Relaxed structures from a DFT study of an O vacancy holding one H in amorphous In2O3

They can include metastable forms and reference structures, such as a clean host or a free molecule. Learned potentials proposed many of the starting structures, and made any amorphous part.

A periodic cell (HIn72O107, charge +1), relaxed in r2SCAN:
180
Lattice="13.4489 0 0 0 13.4489 0 0 0 13.4489" pbc="T T T"
O 9.087 3.936 0.253
In 2.321 7.704 0.307
O 4.119 6.415 0.405
In 5.108 10.498 0.391
In 13.268 10.466 0.364
In 2.158 12.867 0.407
O 9.648 0.593 0.527
O 6.713 1.814 0.489
In 10.639 8.346 0.868
O 12.112 1.68 1.032
O 7.003 7.54 1.119
O 3.346 11.313 1.075
In 8.506 12.045 1.108
In 7.931 5.518 1.229
O 3.595 0.668 1.313
In 10.169 2.546 1.345
O 1.306 9.204 1.292
O 6.966 10.576 1.339
In 11.603 13.088 1.277
O 1.093 6.375 1.394
O 4.144 8.807 1.417
O 0.393 12.337 1.45
In 2.279 2.247 1.642
O 3.529 3.944 1.71
In 12.673 5.052 1.67
O 12.207 9.494 1.943
O 11.611 6.793 2.017
O 10.324 11.592 1.961
O 0.712 3.625 2.146
In 5.09 7.127 2.264
In 7.211 1.484 2.545
O 6.151 5.197 2.561
In 7.562 9.077 2.637
O 9.577 8.676 2.744
In 2.776 10.019 2.667
O 11.326 3.716 2.802
In 13.409 7.923 2.788
O 7.691 12.982 2.761
O 8.786 2.703 2.912
In 1.97 5.167 2.978
In 12.821 2.273 3.211
O 8.862 5.658 3.19
O 1.376 1.266 3.33
O 11.982 0.304 3.422
In 4.772 3.881 3.457
O 3.54 6.431 3.533
In 11.016 10.247 3.459
In 0.544 12.785 3.577
O 5.562 2.023 3.653
O 0.16 5.92 3.801
In 10.411 6.954 3.858
O 6.42 7.7 3.88
O 1.401 8.792 4.019
O 2.135 11.555 4.051
O 2.889 3.732 4.441
In 9.81 3.805 4.395
In 7.086 5.796 4.408
O 3.981 9.569 4.379
O 12.733 11.277 4.422
O 11.87 8.408 4.46
O 7.343 10.134 4.476
In 7.635 12.255 4.77
O 9.835 11.28 4.872
O 5.508 12.587 4.86
O 13.371 3.067 5.14
In 2.907 7.725 5.128
In 1.826 2.002 5.304
In 11.431 12.741 5.285
O 5.494 4.628 5.368
O 10.953 5.416 5.355
In 5.71 9.119 5.444
O 7.71 0.822 5.465
In 5.579 1.081 5.522
In 0.828 10.199 5.534
In 3.69 11.871 5.464
O 10.463 2.21 5.629
In 13.185 5.223 5.706
O 9.494 7.748 5.73
O 0.138 0.274 5.76
O 8.221 4.65 5.752
O 3.359 0.647 6.09
In 8.788 9.737 6.083
In 3.526 4.733 6.321
O 1.923 6.034 6.261
O 4.677 7.437 6.294
In 11.497 8.299 6.551
O 2.001 8.788 6.749
In 12.161 2.277 6.828
O 2.058 11.43 6.842
O 12.737 9.913 6.898
O 4.78 10.626 6.862
O 7.867 11.48 6.893
In 9.089 1.278 6.998
In 9.385 5.925 7.042
O 2.373 3.065 7.107
O 7.123 8.749 7.135
O 10.605 13.085 7.096
In 6.616 4.072 7.188
O 12.873 6.829 7.159
O 5.518 2.216 7.286
O 12.872 4.135 7.574
In 1.032 13.107 7.563
O 10.176 10.031 7.814
O 4.743 5.021 8.023
In 1.31 7.259 8.041
O 7.433 5.918 8.111
In 5.679 7.205 8.084
In 3.252 9.855 8.092
In 3.654 1.621 8.158
O 8.063 2.882 8.19
In 6.47 10.562 8.198
O 0.079 1.514 8.294
O 10.502 7.349 8.297
O 10.793 1.83 8.488
O 10.243 4.685 8.488
In 9.331 11.989 8.481
O 8.17 0.234 8.619
In 1.004 3.427 8.799
In 11.995 5.703 8.818
In 12.239 10.335 8.82
O 2.458 0.08 9.062
O 5.194 9.053 9.073
O 13.178 12.178 9.066
O 0.825 5.591 9.325
O 2.785 8.047 9.325
In 6.799 1.594 9.365
In 9.297 8.71 9.36
O 0.132 8.819 9.606
In 12.013 0.602 9.7
O 2.905 2.991 9.701
In 9.668 3.069 9.686
O 8.193 10.485 9.724
O 5.857 11.827 9.714
O 4.905 1.04 9.815
O 2.733 10.929 9.891
In 4.388 4.532 10.059
In 7.433 5.635 10.237
O 5.467 6.498 10.237
In 4.095 12.609 10.288
O 10.506 12.557 10.324
O 6.315 3.74 10.387
O 11.001 9.53 10.379
O 8.233 7.527 10.738
In 1.116 12.358 10.71
O 11.85 6.068 10.939
In 4.608 8.303 10.935
In 1.866 9.193 10.898
O 0.125 0.699 11.13
O 8.175 1.743 11.059
O 0.614 3.414 11.133
O 8.959 4.483 11.088
In 12.431 8.026 11.173
O 11.034 1.969 11.297
In 6.989 11.271 11.337
In 1.134 5.415 11.386
In 2.305 1.952 11.479
O 3.189 5.072 11.695
In 9.614 0.447 11.844
O 2.79 13.276 11.836
O 1.043 7.411 12.008
In 10.478 10.823 11.966
O 0.996 10.751 12.055
O 6.136 9.452 12.164
O 4.164 2.46 12.438
In 7.476 3.195 12.388
In 10.436 5.205 12.382
O 8.614 12.072 12.388
In 12.819 2.288 12.538
O 5.469 12.289 12.539
In 7.842 8.189 12.701
O 11.986 9.025 12.845
O 11.874 11.949 12.964
O 6.48 4.881 13.111
H 4.691 6.863 13.211
O 9.283 9.579 13.197
In 5.047 0.759 13.291
In 4.442 4.346 13.288
O 12.08 4.278 13.258
O 1.313 1.636 13.355
O 9.403 6.721 13.428

A periodic cell (HIn72O107, charge +1), relaxed in HSE06:
180
Lattice="13.4489 0 0 0 13.4489 0 0 0 13.4489" pbc="T T T"
O 9.061 3.914 0.244
In 2.242 12.497 0.278
O 4.063 6.355 0.392
In 2.288 7.663 0.358
In 5.202 10.412 0.437
In 13.264 10.443 0.407
O 9.677 0.585 0.511
O 6.713 1.747 0.528
In 10.684 8.314 0.877
O 12.138 1.678 0.978
O 3.381 0.6 1.119
O 7.019 7.512 1.115
In 8.546 12.029 1.135
In 7.926 5.499 1.224
O 3.549 11.288 1.247
In 11.644 13.099 1.237
In 10.194 2.546 1.313
O 1.357 9.232 1.293
O 4.15 8.731 1.381
O 7.054 10.516 1.361
O 0.447 12.332 1.435
O 1.056 6.375 1.459
In 2.165 2.196 1.583
O 3.505 3.842 1.716
In 12.664 5.031 1.66
O 12.231 9.46 1.981
O 10.375 11.614 1.968
O 11.615 6.764 2.059
O 0.674 3.626 2.22
In 5.088 7.087 2.25
In 7.254 1.462 2.559
O 6.132 5.169 2.554
O 9.602 8.664 2.739
In 7.589 9.023 2.67
In 2.813 9.967 2.704
O 11.322 3.697 2.792
In 13.401 7.888 2.849
O 7.697 12.954 2.77
O 8.825 2.675 2.899
In 1.951 5.128 3.016
In 12.795 2.259 3.243
O 8.849 5.653 3.189
O 1.352 1.26 3.323
O 12.005 0.287 3.413
In 4.753 3.842 3.442
O 3.531 6.389 3.507
In 11.03 10.241 3.46
O 5.585 2.006 3.626
In 0.578 12.759 3.557
O 0.182 5.92 3.864
In 10.399 6.958 3.873
O 6.425 7.672 3.867
O 1.404 8.778 4.03
O 2.157 11.521 4.084
O 4.019 9.448 4.335
In 9.799 3.818 4.376
In 7.062 5.77 4.39
O 12.751 11.273 4.437
O 2.891 3.702 4.459
O 11.864 8.402 4.482
O 7.349 10.113 4.49
In 7.602 12.232 4.775
O 9.855 11.244 4.878
O 5.49 12.586 4.886
In 2.937 7.697 5.109
O 13.335 3.048 5.165
In 1.789 1.985 5.301
O 5.488 4.608 5.343
O 10.935 5.424 5.348
In 11.44 12.726 5.267
O 7.705 0.796 5.452
In 5.588 1.091 5.497
In 5.714 9.112 5.45
In 0.831 10.187 5.548
In 3.66 11.934 5.514
O 10.428 2.26 5.647
O 0.185 0.251 5.737
In 13.149 5.218 5.72
O 9.507 7.772 5.749
O 8.213 4.684 5.752
O 3.364 0.665 6.065
In 8.791 9.747 6.108
In 3.535 4.687 6.315
O 1.976 6.023 6.252
O 4.705 7.429 6.287
In 11.51 8.304 6.563
O 2.025 8.785 6.714
In 12.107 2.318 6.852
O 4.743 10.628 6.86
O 2.031 11.438 6.863
O 7.846 11.476 6.898
In 9.068 1.277 6.979
In 9.378 5.951 7.044
O 12.763 9.885 6.956
O 10.575 13.097 7.049
O 2.336 3.055 7.1
O 7.114 8.771 7.138
O 5.494 2.259 7.216
In 6.615 4.089 7.174
O 12.892 6.845 7.169
O 12.858 4.156 7.576
In 0.98 13.108 7.572
O 10.175 10.077 7.857
O 4.746 5.023 8.007
In 1.385 7.224 7.973
In 3.645 1.642 8.107
O 7.428 5.931 8.111
In 5.683 7.216 8.075
In 3.209 9.873 8.095
O 8.05 2.89 8.178
In 6.442 10.569 8.203
O 0.017 1.512 8.279
O 10.498 7.385 8.295
O 10.75 1.831 8.485
O 10.253 4.718 8.477
In 9.305 12.008 8.475
O 8.148 0.246 8.6
In 0.977 3.414 8.791
In 12.004 5.732 8.819
In 12.227 10.362 8.857
O 2.427 0.126 9.013
O 5.18 9.048 9.056
O 13.148 12.21 9.097
O 0.839 5.652 9.277
O 2.726 8.116 9.305
In 6.805 1.62 9.363
In 9.305 8.738 9.392
In 11.969 0.631 9.714
O 4.913 1.026 9.701
O 2.924 3.011 9.668
In 9.66 3.107 9.662
O 8.164 10.504 9.729
O 0.154 9.05 9.819
O 5.788 11.78 9.752
O 2.676 10.99 9.884
In 4.42 4.54 10.037
In 7.431 5.653 10.228
O 5.459 6.513 10.23
In 4.04 12.655 10.215
O 10.462 12.589 10.339
O 6.33 3.765 10.359
O 10.987 9.54 10.423
O 8.237 7.531 10.748
In 1.088 12.438 10.724
O 0.494 3.497 10.918
O 11.808 6.12 10.912
In 4.634 8.335 10.928
In 1.938 9.266 10.968
O 8.105 1.727 11.088
O 8.942 4.489 11.073
O 0.003 0.685 11.193
In 12.461 8.03 11.193
O 10.965 2.018 11.273
In 1.187 5.416 11.309
In 6.96 11.284 11.353
In 2.446 2.079 11.486
O 3.19 4.934 11.682
In 9.574 0.473 11.844
O 2.78 13.368 11.791
O 1.119 7.38 12.013
In 10.444 10.862 11.959
O 6.185 9.435 12.176
O 1.241 10.974 12.281
O 4.349 2.429 12.394
In 12.805 2.385 12.448
In 7.43 3.168 12.411
In 10.409 5.215 12.356
O 8.6 12.065 12.408
O 5.479 12.244 12.622
In 7.886 8.188 12.72
O 12.095 8.942 12.908
O 11.89 11.873 12.978
O 6.454 4.833 13.146
O 1.329 2.264 13.178
H 4.611 6.801 13.183
O 9.36 9.541 13.183
In 4.425 4.288 13.323
O 12.028 4.303 13.252
In 5.04 0.707 13.351
O 9.417 6.706 13.441

A periodic cell (HIn72O107, charge +1), relaxed in r2SCAN:
180
Lattice="13.4489 0 0 0 13.4489 0 0 0 13.4489" pbc="T T T"
O 9.2 3.925 0.25
O 4.041 6.477 0.343
In 2.308 7.619 0.302
In 13.307 10.447 0.359
In 5.134 10.56 0.432
In 2.183 12.897 0.411
O 9.662 0.561 0.524
O 6.737 1.829 0.481
In 10.645 8.346 0.872
O 12.101 1.706 0.997
O 7.06 7.529 1.126
O 3.336 11.339 1.076
In 8.534 12.053 1.118
In 7.977 5.517 1.232
O 3.638 0.718 1.262
O 1.359 9.173 1.261
O 7.01 10.596 1.342
In 11.643 13.076 1.265
In 10.127 2.467 1.399
O 1.023 6.369 1.417
O 0.405 12.344 1.434
O 4.274 8.918 1.521
In 2.297 2.263 1.642
O 3.533 3.95 1.738
In 12.681 5.051 1.677
O 12.234 9.483 1.939
O 11.589 6.777 2.022
O 10.356 11.589 1.954
O 0.719 3.622 2.148
In 5.072 7.086 2.109
O 6.153 5.171 2.532
In 7.16 1.474 2.56
In 7.537 9.068 2.641
O 9.571 8.681 2.743
In 2.802 10.006 2.666
O 11.318 3.702 2.769
In 13.411 7.908 2.789
O 7.718 12.995 2.776
O 8.739 2.709 2.929
In 1.983 5.184 2.975
In 12.836 2.277 3.209
O 8.858 5.65 3.197
O 1.397 1.265 3.326
O 11.993 0.315 3.397
In 4.77 3.886 3.476
O 3.546 6.455 3.526
In 11.021 10.239 3.451
In 0.554 12.787 3.569
O 5.526 2.011 3.678
O 0.161 5.908 3.812
O 6.367 7.691 3.844
In 10.404 6.958 3.858
O 1.411 8.786 4.003
O 2.129 11.549 4.035
In 9.799 3.818 4.398
In 7.054 5.811 4.388
O 12.735 11.279 4.398
O 2.885 3.748 4.46
O 11.872 8.407 4.453
O 3.951 9.63 4.469
O 7.331 10.123 4.484
In 7.63 12.248 4.778
O 9.834 11.274 4.867
O 5.502 12.572 4.87
O 13.381 3.055 5.13
In 2.898 7.718 5.138
In 1.844 2.015 5.305
O 10.946 5.415 5.347
In 11.441 12.727 5.28
O 5.49 4.626 5.379
In 5.707 9.078 5.448
O 7.691 0.815 5.48
In 5.557 1.06 5.547
In 0.83 10.192 5.519
In 3.705 11.788 5.451
O 10.464 2.217 5.62
O 8.201 4.676 5.748
In 13.184 5.216 5.704
O 9.492 7.75 5.729
O 0.11 0.27 5.76
O 3.346 0.65 6.109
In 8.778 9.735 6.083
In 3.527 4.745 6.336
O 1.91 6.022 6.292
O 4.66 7.413 6.32
In 11.49 8.309 6.542
O 1.967 8.772 6.749
In 12.178 2.253 6.814
O 2.063 11.418 6.832
O 12.714 9.94 6.864
O 4.787 10.595 6.909
O 7.86 11.472 6.903
In 9.094 1.277 6.989
In 9.353 5.944 7.044
O 2.376 3.075 7.129
O 12.863 6.837 7.14
O 7.119 8.726 7.136
O 10.604 13.085 7.086
In 6.62 4.071 7.19
O 5.523 2.2 7.317
O 12.866 4.123 7.55
In 1.058 13.108 7.544
O 10.172 10.025 7.809
O 4.751 5.006 8.043
O 7.414 5.916 8.144
In 1.289 7.234 8.069
In 5.642 7.186 8.129
In 3.241 9.819 8.094
In 3.651 1.62 8.17
O 8.067 2.876 8.182
In 6.475 10.528 8.22
O 0.102 1.512 8.294
O 10.494 7.353 8.297
O 10.81 1.831 8.484
O 10.225 4.692 8.478
In 9.333 11.982 8.475
O 8.189 0.238 8.624
In 1 3.455 8.81
In 11.975 5.708 8.77
In 12.253 10.341 8.796
O 13.2 12.173 9.04
O 2.477 0.07 9.061
O 5.232 9.018 9.142
O 2.804 8.006 9.285
In 6.804 1.578 9.361
O 0.7 5.579 9.397
In 9.294 8.712 9.365
O 0.162 8.827 9.579
In 12.033 0.583 9.675
O 2.914 2.998 9.717
In 9.67 3.066 9.672
O 8.201 10.486 9.734
O 5.882 11.846 9.707
O 4.906 1.062 9.873
O 2.754 10.909 9.896
In 4.421 4.456 10.065
In 7.427 5.636 10.272
O 5.422 6.441 10.317
In 4.107 12.599 10.277
O 10.522 12.552 10.311
O 6.35 3.72 10.398
O 11.012 9.545 10.362
O 8.209 7.538 10.744
In 1.133 12.304 10.7
O 11.853 6.107 10.932
In 1.929 9.124 10.905
In 4.673 8.305 11.04
O 0.113 0.617 11.141
O 8.198 1.741 11.053
O 0.588 3.309 11.082
O 8.989 4.488 11.09
In 12.453 8.097 11.152
O 11.047 1.968 11.299
In 6.998 11.293 11.344
In 2.323 1.944 11.476
In 0.508 5.33 11.537
O 3.029 5.11 11.626
H 3.169 6.068 11.662
In 9.633 0.435 11.828
O 2.809 13.287 11.829
O 0.999 7.335 12.002
O 0.979 10.678 12.011
In 10.495 10.82 11.973
O 6.152 9.485 12.191
O 4.153 2.631 12.435
In 7.529 3.194 12.393
In 10.469 5.202 12.393
O 8.637 12.069 12.385
In 12.835 2.188 12.512
O 5.489 12.34 12.539
In 7.844 8.191 12.715
O 11.981 9.036 12.846
O 11.904 11.942 12.955
O 12.371 4.475 13.08
O 6.561 4.885 13.115
In 5.052 0.851 13.209
O 9.297 9.571 13.189
O 1.332 1.625 13.353
In 4.486 4.503 13.363
O 9.435 6.711 13.418

A periodic cell (HIn72O107, charge +1), relaxed in HSE06:
180
Lattice="13.4489 0 0 0 13.4489 0 0 0 13.4489" pbc="T T T"
In 2.177 7.503 0.244
O 9.198 3.919 0.251
In 13.34 10.351 0.341
O 3.983 6.529 0.43
In 2.241 12.86 0.352
O 9.69 0.56 0.511
O 6.796 1.864 0.548
In 5.234 10.606 0.501
O 12.112 1.678 0.949
In 10.692 8.31 0.865
O 3.352 11.283 1.001
O 7.086 7.533 1.123
In 7.982 5.543 1.228
O 1.453 9.123 1.246
In 8.574 12.108 1.153
In 11.686 13.048 1.216
O 3.621 0.698 1.262
O 7.154 10.586 1.314
In 10.154 2.465 1.379
O 0.962 6.328 1.442
O 0.447 12.324 1.35
In 2.285 2.244 1.636
O 3.526 3.933 1.741
In 12.669 5.024 1.671
O 4.578 9.077 1.781
O 12.269 9.475 1.962
O 10.381 11.638 1.993
O 11.591 6.746 2.065
In 5.069 7.12 2.148
O 0.724 3.604 2.161
O 6.135 5.201 2.536
In 7.214 1.497 2.621
O 9.576 8.68 2.713
In 7.53 9.068 2.653
In 2.857 9.992 2.653
O 11.348 3.67 2.759
In 13.396 7.88 2.833
O 7.689 13 2.796
O 8.815 2.683 2.947
In 1.98 5.182 2.984
In 12.851 2.252 3.221
O 8.852 5.642 3.191
O 1.4 1.243 3.346
O 12.05 0.292 3.362
In 11.023 10.233 3.437
In 4.777 3.904 3.47
O 3.511 6.492 3.526
In 0.564 12.745 3.458
O 5.556 2.048 3.679
O 0.191 5.901 3.853
In 10.38 6.969 3.852
O 6.398 7.692 3.879
O 1.404 8.801 3.991
O 2.157 11.57 3.956
In 9.824 3.823 4.407
In 7.063 5.812 4.379
O 12.762 11.29 4.381
O 2.91 3.783 4.46
O 11.858 8.398 4.451
O 3.912 9.654 4.543
O 7.32 10.134 4.492
In 7.579 12.245 4.796
O 9.864 11.222 4.884
O 5.464 12.586 4.889
O 13.409 3.037 5.122
In 2.873 7.737 5.149
In 1.884 2.076 5.278
O 10.937 5.432 5.328
In 11.454 12.694 5.295
O 5.489 4.662 5.368
In 3.672 11.787 5.438
O 7.666 0.807 5.474
In 5.536 1.076 5.529
In 5.692 9.092 5.452
In 0.8 10.189 5.501
O 10.458 2.25 5.648
O 8.202 4.703 5.746
In 13.159 5.183 5.706
O 9.489 7.772 5.738
O 13.331 0.312 5.902
O 3.332 0.714 6.061
In 8.767 9.75 6.105
In 3.539 4.783 6.338
O 1.923 6.038 6.305
O 4.63 7.455 6.34
In 11.486 8.282 6.528
O 1.909 8.789 6.737
In 12.202 2.179 6.805
O 12.669 9.928 6.844
O 1.994 11.466 6.754
O 4.746 10.643 6.949
O 7.82 11.467 6.915
In 9.076 1.28 6.974
In 9.333 5.975 7.045
O 10.508 13.073 7.047
O 2.37 3.119 7.127
O 12.849 6.811 7.132
O 7.086 8.757 7.128
In 6.622 4.093 7.172
O 5.504 2.25 7.261
O 12.848 4.085 7.526
In 0.987 13.108 7.558
O 10.146 10.058 7.866
O 4.764 5.032 8.029
In 3.642 1.667 8.123
O 7.408 5.939 8.134
In 1.268 7.217 8.052
In 5.636 7.212 8.126
In 3.211 9.801 8.062
O 8.049 2.887 8.175
In 6.441 10.537 8.245
O 10.485 7.379 8.296
O 0.085 1.523 8.38
O 10.787 1.818 8.479
O 10.199 4.718 8.468
In 9.285 12.003 8.47
O 8.15 0.258 8.616
In 11.962 5.687 8.737
In 0.995 3.437 8.809
In 12.248 10.309 8.783
O 2.469 0.108 8.959
O 13.158 12.152 9.048
O 5.216 9.021 9.143
O 2.78 8 9.217
In 6.794 1.612 9.359
O 0.664 5.532 9.381
In 9.313 8.746 9.407
In 9.662 3.084 9.642
O 0.143 8.792 9.562
In 11.984 0.586 9.688
O 2.939 3.024 9.72
O 4.897 1.054 9.778
O 8.181 10.513 9.766
O 2.669 10.922 9.82
O 5.803 11.797 9.777
In 4.452 4.495 10.038
In 4.013 12.623 10.127
In 7.442 5.665 10.252
O 5.453 6.479 10.303
O 10.459 12.586 10.332
O 6.356 3.754 10.393
O 11.044 9.56 10.409
In 1.06 12.265 10.727
O 8.233 7.55 10.759
O 11.824 6.089 10.896
In 1.963 9.095 10.862
O 8.139 1.756 11.075
O 0.62 3.264 11.097
O 8.979 4.49 11.076
In 12.456 8.076 11.129
In 4.707 8.341 11.06
O 13.403 0.489 11.211
O 11.011 1.997 11.292
In 6.972 11.331 11.382
In 2.448 2.005 11.514
In 0.389 5.275 11.506
H 3.173 6.035 11.642
O 3.171 5.072 11.664
O 2.771 13.28 11.745
In 9.584 0.487 11.829
O 1.063 7.21 11.912
In 10.43 10.915 11.903
O 0.967 10.602 11.974
O 6.186 9.503 12.22
In 7.517 3.221 12.405
In 10.448 5.196 12.383
O 8.631 12.094 12.403
In 12.855 2.131 12.48
O 4.239 2.616 12.499
In 7.884 8.225 12.733
O 5.608 12.385 12.702
O 12.208 8.723 12.965
O 11.906 11.79 12.99
O 12.347 4.484 13.066
O 6.554 4.888 13.149
O 9.433 9.515 13.091
In 5.129 0.867 13.322
O 1.378 1.633 13.314
In 4.496 4.551 13.399
O 9.444 6.693 13.427

A periodic cell (HIn72O107, charge +1), relaxed in r2SCAN:
180
Lattice="13.4489 0 0 0 13.4489 0 0 0 13.4489" pbc="T T T"
O 9.194 3.879 0.238
O 4.147 6.483 0.295
In 2.435 7.612 0.342
In 13.286 10.373 0.329
In 2.207 12.629 0.252
O 9.71 0.532 0.53
In 5.187 10.468 0.48
O 6.845 1.712 0.623
In 10.746 8.294 0.829
O 12.131 1.671 0.973
O 7.126 7.513 1.116
O 3.454 0.622 1.184
In 8.022 5.493 1.213
O 1.401 9.163 1.237
O 3.463 11.32 1.19
In 8.569 12.058 1.163
In 11.684 13.03 1.193
In 10.154 2.447 1.392
O 1.086 6.365 1.399
O 7.079 10.544 1.36
O 0.402 12.329 1.393
O 4.258 8.841 1.531
In 2.232 2.228 1.598
In 12.726 5.039 1.647
O 3.531 3.906 1.713
O 12.262 9.474 1.95
O 10.382 11.621 2.017
O 11.646 6.751 2.052
In 5.14 7.038 2.085
O 0.718 3.621 2.201
O 6.204 5.142 2.529
In 7.252 1.447 2.721
O 11.337 3.711 2.736
O 9.643 8.668 2.716
In 7.62 9.022 2.651
In 2.802 9.984 2.683
In 0.01 7.889 2.776
O 7.723 12.936 2.825
O 8.799 2.723 2.95
In 2.024 5.156 2.968
In 12.817 2.255 3.197
O 8.886 5.666 3.199
O 1.364 1.236 3.294
O 11.987 0.293 3.385
In 4.787 3.86 3.433
O 3.605 6.419 3.518
In 11.051 10.233 3.46
In 0.545 12.748 3.526
O 5.496 1.966 3.644
O 0.237 5.922 3.826
O 6.394 7.698 3.817
In 10.443 6.969 3.859
O 1.448 8.746 4.026
O 2.112 11.523 4.058
O 2.908 3.687 4.441
In 9.831 3.876 4.387
In 7.066 5.813 4.384
O 12.74 11.261 4.447
O 11.917 8.408 4.467
O 3.944 9.634 4.453
O 7.398 10.068 4.546
In 7.643 12.23 4.821
O 9.844 11.262 4.886
O 5.517 12.544 4.889
O 13.352 3.037 5.119
In 2.991 7.681 5.138
In 1.808 1.955 5.261
O 5.503 4.623 5.347
O 10.993 5.449 5.348
In 11.428 12.746 5.255
O 7.678 0.853 5.403
In 5.711 9.171 5.369
In 5.533 1.057 5.53
In 0.853 10.147 5.538
In 3.692 11.809 5.463
O 10.436 2.261 5.606
O 0.149 0.256 5.717
In 13.206 5.196 5.681
O 9.522 7.775 5.741
O 8.221 4.735 5.768
O 3.358 0.606 6.073
In 8.857 9.759 6.159
In 3.546 4.613 6.319
O 2.027 6.004 6.278
O 4.864 7.519 6.302
In 11.57 8.261 6.545
In 12.134 2.271 6.802
O 2.078 8.722 6.774
O 4.84 10.567 6.89
O 2.079 11.384 6.85
O 7.828 11.472 6.908
In 9.046 1.338 6.957
O 12.806 9.852 6.959
O 10.563 13.145 7.048
O 2.321 3.006 7.071
In 9.352 6.001 7.083
O 5.466 2.287 7.233
In 6.601 4.129 7.197
O 12.967 6.819 7.156
O 12.886 4.119 7.526
In 0.998 13.069 7.518
O 7.5 8.735 7.629
O 10.202 10.163 7.865
O 4.708 5.104 8.018
In 3.627 1.596 8.117
In 1.431 7.141 8.05
In 3.252 9.842 8.13
O 8.047 2.93 8.176
O 7.42 5.91 8.192
In 5.72 7.23 8.163
O 0.011 1.468 8.268
O 10.562 7.415 8.31
In 6.471 10.557 8.281
O 10.735 1.868 8.464
O 10.26 4.729 8.455
In 9.274 12.065 8.477
O 8.087 0.291 8.551
In 0.987 3.377 8.776
In 12.04 5.69 8.754
In 12.183 10.376 8.832
O 2.383 0.102 9.022
O 13.131 12.214 9.035
O 5.141 9.043 9.128
In 9.118 8.735 9.243
In 6.76 1.678 9.359
O 0.789 5.566 9.393
O 2.684 8.066 9.46
In 11.926 0.614 9.643
O 2.948 3.011 9.611
O 4.882 1.047 9.743
In 9.651 3.14 9.66
O 8.215 10.604 9.839
O 5.779 11.807 9.763
O 0.125 9.105 9.874
O 2.706 11.025 9.862
In 4.304 4.601 10.06
O 6.245 3.776 10.336
In 7.357 5.632 10.348
O 5.363 6.505 10.334
O 10.398 12.629 10.326
In 4.053 12.684 10.316
O 10.874 9.513 10.388
O 8.169 7.538 10.735
In 1.095 12.544 10.66
O 0.44 3.195 10.854
O 11.906 6.028 10.903
In 1.911 9.438 11.011
O 8.031 1.717 11.104
O 8.94 4.487 11.094
In 12.249 8.06 11.052
In 4.602 8.338 11.062
H 1.976 7.032 11.171
O 13.153 0.45 11.305
O 10.899 2.101 11.304
In 6.923 11.32 11.392
In 0.585 5.137 11.538
In 2.587 2.313 11.574
O 2.906 4.66 11.741
O 2.744 0.039 11.781
In 10.299 10.927 11.83
In 9.547 0.525 11.856
O 1.319 7.139 11.89
O 6.16 9.454 12.212
O 1.227 11.072 12.259
In 10.478 5.124 12.363
O 8.554 12.118 12.44
In 12.807 2.197 12.451
O 4.518 2.531 12.494
In 7.403 3.139 12.459
O 5.416 12.294 12.606
In 7.903 8.185 12.706
O 12.418 4.455 13.049
O 12.373 8.591 12.959
O 11.814 11.705 12.972
O 6.567 4.897 13.103
O 9.427 9.514 13.133
O 1.34 2.066 13.201
In 4.434 4.5 13.3
In 5.117 0.762 13.435
O 9.499 6.67 13.4
